Relaxed crystal structures

MnFeRu2Al2 (P4/mmm), relaxed in r2SCAN:
{"group": "P4/mmm", "cell": {"a": 3.066, "c": 8.468}, "sites": [["Mn", "1a", 0, 0, 0], ["Ru", "2h", 0.5, 0.5, 0.1787], ["Al", "2g", 0, 0, 0.334], ["Fe", "1d", 0.5, 0.5, 0.5]]}
